Relaxed structures: F-43m YNiBi(110) on I-42d CuInSe2(110)

3 cells of YNiBi(110) on 2 of CuInSe2(110), with [1-1-2] along [1-10]; the film is strained by +4.3% and +4.0% in the plane and −2.6% along its normal. The learned potential PET-MAD placed the film on the substrate, for up to three pairs of terminations. DFT then relaxed up to 6 Å on each side of the interface, with the rest of the substrate held and the rest of the film rigid, and the same atoms of each slab alone.

The interface (30 Bi, 22 Cu, 22 In, 30 Ni, 44 Se and 30 Y atoms), relaxed in r2SCAN+rVV10:
178
Lattice="4.7131 6.689 0 -9.4933 6.689 0 0 0 57.6" pbc="T T F"
Se -6.941 7.616 7.268
Se 0.162 7.616 7.268
Se -2.388 4.078 7.435
Se -4.778 10.767 7.435
In -9.012 6.515 8.139
In -1.908 6.515 8.139
Cu -6.826 9.763 8.156
Cu 0.277 9.763 8.156
Cu -6.184 6.815 9.377
Cu 0.919 6.815 9.377
Se -5.91 4.343 9.48
Se 1.193 4.343 9.48
In -1.187 3.265 9.582
In -3.577 9.954 9.582
Se -3.761 7.378 9.712
Se 3.342 7.378 9.712
Se -7.209 7.451 11.48
Se -0.106 7.451 11.48
In -4.744 3.377 11.604
In 2.359 3.377 11.604
Cu -2.399 6.683 11.587
Cu 4.705 6.683 11.587
Se -2.302 4.273 11.738
Se -4.692 10.962 11.738
Se -1.115 0.937 13.528
Se -3.506 7.626 13.528
Cu -1.195 3.345 13.652
In -5.942 6.689 13.652
In 1.161 6.689 13.652
Cu -3.585 10.034 13.652
Se 1.099 4.08 13.776
Se -1.291 10.769 13.776
Se -2.453 4.08 15.574
Se -4.843 10.769 15.574
In 0 0 15.698
Cu -4.747 3.344 15.698
Cu 2.357 3.344 15.698
In -2.39 6.689 15.698
Se -7.057 7.626 15.821
Se 0.046 7.626 15.821
Se -5.862 4.282 17.62
Se 1.241 4.282 17.62
In -1.195 3.345 17.744
Cu -5.942 6.689 17.744
Cu 1.161 6.689 17.744
In -3.585 10.034 17.744
Se -3.648 7.424 17.867
Se 3.455 7.424 17.867
Se -7.199 7.424 19.666
Se -0.096 7.424 19.666
Cu 0 0 19.789
In -4.747 3.344 19.789
In 2.357 3.344 19.789
Cu -2.39 6.689 19.789
Se -2.31 4.282 19.913
Se -4.701 10.971 19.913
Se -1.115 0.937 21.711
Se -3.506 7.626 21.711
Cu -1.195 3.345 21.835
In -5.942 6.689 21.835
In 1.161 6.689 21.835
Cu -3.585 10.034 21.835
Se 1.099 4.08 21.958
Se -1.291 10.769 21.958
Cu -4.597 3.253 23.704
Se -4.861 10.789 23.72
Se -2.355 4.038 23.804
Cu 2.332 3.434 23.929
In -2.388 6.64 23.864
In 4.638 6.703 23.938
Se -7.132 7.703 23.909
Se 0.032 7.589 24.049
Se -5.693 4.187 25.679
Cu -5.969 6.582 25.689
Se 1.289 4.419 25.845
In -3.424 10.059 25.759
In -1.056 3.287 25.979
Se -3.689 7.434 25.999
Se 3.251 7.398 26.087
Cu 0.884 6.808 26.233
Se -7.508 7.517 27.398
Cu -2.222 6.687 27.708
Cu 4.547 6.49 27.921
Se -4.366 10.826 28.019
Se -2.115 4.353 28.115
In -5.828 5.338 28.099
In -7.06 10.113 28.055
Se -0.187 7.701 28.255
Y -0.081 5.198 29.973
Y -1.794 9.375 30
Bi 3.105 6.277 30.237
Y -7.774 7.319 30.212
Bi -4.708 8.116 30.294
Ni 0.834 7.884 30.411
Ni 2.144 3.663 30.462
Ni -5.45 5.43 30.493
Bi -3.425 3.759 30.607
Ni -1.582 4.472 32.425
Bi -0.763 7.266 32.449
Ni -3.16 8.905 32.442
Y -5.498 10.588 32.408
Ni -4.727 13.334 32.441
Bi 0.757 2.837 32.458
Bi -2.386 11.653 32.459
Y -2.235 1.626 32.579
Y -3.852 6.175 32.613
Bi -3.141 3.88 34.704
Y 0.038 5.032 34.678
Ni -5.545 5.563 34.727
Bi 3.187 6.079 34.697
Y -7.856 7.246 34.657
Ni 0.777 7.778 34.717
Bi -4.747 8.383 34.703
Y -1.563 9.471 34.682
Ni -7.108 10.03 34.693
Y -2.314 1.669 36.897
Bi 0.804 2.774 36.896
Ni -1.571 4.443 36.897
Bi -7.096 5.004 36.896
Y -3.907 6.128 36.897
Bi -0.789 7.233 36.896
Ni -3.165 8.902 36.897
Y -5.5 10.588 36.897
Ni -4.758 13.361 36.897
Bi -3.146 3.889 39.11
Y 0.043 5.013 39.111
Ni -5.521 5.558 39.112
Bi 3.161 6.119 39.11
Y -7.857 7.243 39.111
Ni 0.785 7.787 39.112
Bi -4.739 8.348 39.11
Y -1.55 9.473 39.111
Ni -7.115 10.017 39.112
Y -2.314 1.669 41.326
Bi 0.804 2.774 41.325
Ni -1.571 4.443 41.326
Bi -7.096 5.004 41.325
Y -3.907 6.128 41.326
Bi -0.789 7.233 41.325
Ni -3.165 8.902 41.326
Y -5.5 10.588 41.326
Ni -4.758 13.361 41.326
Bi -3.146 3.889 43.539
Y 0.043 5.013 43.54
Ni -5.521 5.558 43.54
Bi 3.161 6.119 43.539
Y -7.857 7.243 43.54
Ni 0.785 7.787 43.54
Bi -4.739 8.348 43.539
Y -1.55 9.473 43.54
Ni -7.115 10.017 43.54
Y -2.314 1.669 45.754
Bi 0.804 2.774 45.753
Ni -1.571 4.443 45.754
Bi -7.096 5.004 45.753
Y -3.907 6.128 45.754
Bi -0.789 7.233 45.753
Ni -3.165 8.902 45.754
Y -5.5 10.588 45.754
Ni -4.758 13.361 45.754
Bi -3.15 3.885 47.985
Y 0.053 5.021 47.999
Ni -5.515 5.566 48.016
Bi 3.156 6.114 47.985
Y -7.846 7.25 47.999
Ni 0.791 7.796 48.016
Bi -4.744 8.344 47.985
Y -1.54 9.48 47.999
Ni -7.109 10.026 48.016
Ni -1.485 4.479 49.989
Ni -9.385 6.709 49.989
Ni -3.079 8.938 49.989
Y -2.267 1.686 50.124
Y -3.861 6.146 50.124
Y -5.454 10.605 50.124
Bi 0.768 2.764 50.316
Bi -0.826 7.223 50.316
Bi -2.419 11.683 50.316

The strained slab of F-43m YNiBi(110) alone (30 Bi, 30 Ni and 30 Y atoms), relaxed in r2SCAN+rVV10:
90
Lattice="4.7131 6.689 0 -9.4933 6.689 0 0 0 33.6" pbc="T T F"
Bi -3.156 3.894 6.737
Bi 3.15 6.123 6.737
Bi -4.75 8.353 6.737
Y 0.083 5.037 6.96
Y -7.817 7.266 6.96
Y -1.51 9.496 6.96
Ni -5.496 5.58 7.087
Ni 0.81 7.811 7.087
Ni -7.09 10.04 7.087
Y -2.315 1.676 9.036
Ni -1.51 4.469 9.046
Y -3.908 6.135 9.036
Ni -9.41 6.699 9.046
Ni -3.104 8.929 9.046
Y -5.501 10.595 9.036
Bi 0.777 2.771 9.076
Bi -0.817 7.23 9.076
Bi -2.41 11.689 9.076
Bi -3.14 3.896 11.261
Y 0.046 5.022 11.278
Ni -5.535 5.561 11.284
Bi 3.167 6.125 11.261
Y -7.854 7.252 11.278
Ni 0.772 7.79 11.284
Bi -4.733 8.355 11.261
Y -1.548 9.482 11.278
Ni -7.128 10.02 11.284
Y -2.322 1.671 13.475
Bi 0.795 2.776 13.474
Ni -1.58 4.445 13.475
Bi -7.104 5.006 13.474
Y -3.916 6.13 13.475
Bi -0.798 7.236 13.474
Ni -3.174 8.904 13.475
Y -5.509 10.59 13.475
Ni -4.767 13.364 13.475
Bi -3.154 3.891 15.688
Y 0.034 5.016 15.689
Ni -5.53 5.56 15.69
Bi 3.152 6.121 15.688
Y -7.866 7.245 15.689
Ni 0.776 7.79 15.69
Bi -4.748 8.35 15.688
Y -1.559 9.475 15.689
Ni -7.124 10.019 15.69
Y -2.322 1.671 17.904
Bi 0.795 2.776 17.902
Ni -1.58 4.445 17.904
Bi -7.104 5.006 17.902
Y -3.916 6.13 17.904
Bi -0.798 7.236 17.902
Ni -3.174 8.904 17.904
Y -5.509 10.59 17.904
Ni -4.767 13.364 17.904
Bi -3.154 3.891 20.117
Y 0.034 5.016 20.118
Ni -5.53 5.56 20.118
Bi 3.152 6.121 20.117
Y -7.866 7.245 20.118
Ni 0.776 7.79 20.118
Bi -4.748 8.35 20.117
Y -1.559 9.475 20.118
Ni -7.124 10.019 20.118
Y -2.322 1.671 22.332
Bi 0.795 2.776 22.331
Ni -1.58 4.445 22.332
Bi -7.104 5.006 22.331
Y -3.916 6.13 22.332
Bi -0.798 7.236 22.331
Ni -3.174 8.904 22.332
Y -5.509 10.59 22.332
Ni -4.767 13.364 22.332
Bi -3.159 3.887 24.563
Y 0.045 5.023 24.577
Ni -5.524 5.569 24.594
Bi 3.147 6.117 24.563
Y -7.855 7.253 24.577
Ni 0.782 7.798 24.594
Bi -4.753 8.346 24.563
Y -1.549 9.482 24.577
Ni -7.117 10.028 24.594
Ni -1.494 4.481 26.566
Ni -9.394 6.711 26.566
Ni -3.087 8.941 26.566
Y -2.276 1.688 26.702
Y -3.869 6.148 26.702
Y -5.463 10.607 26.702
Bi 0.759 2.766 26.893
Bi -0.835 7.226 26.893
Bi -2.428 11.685 26.893
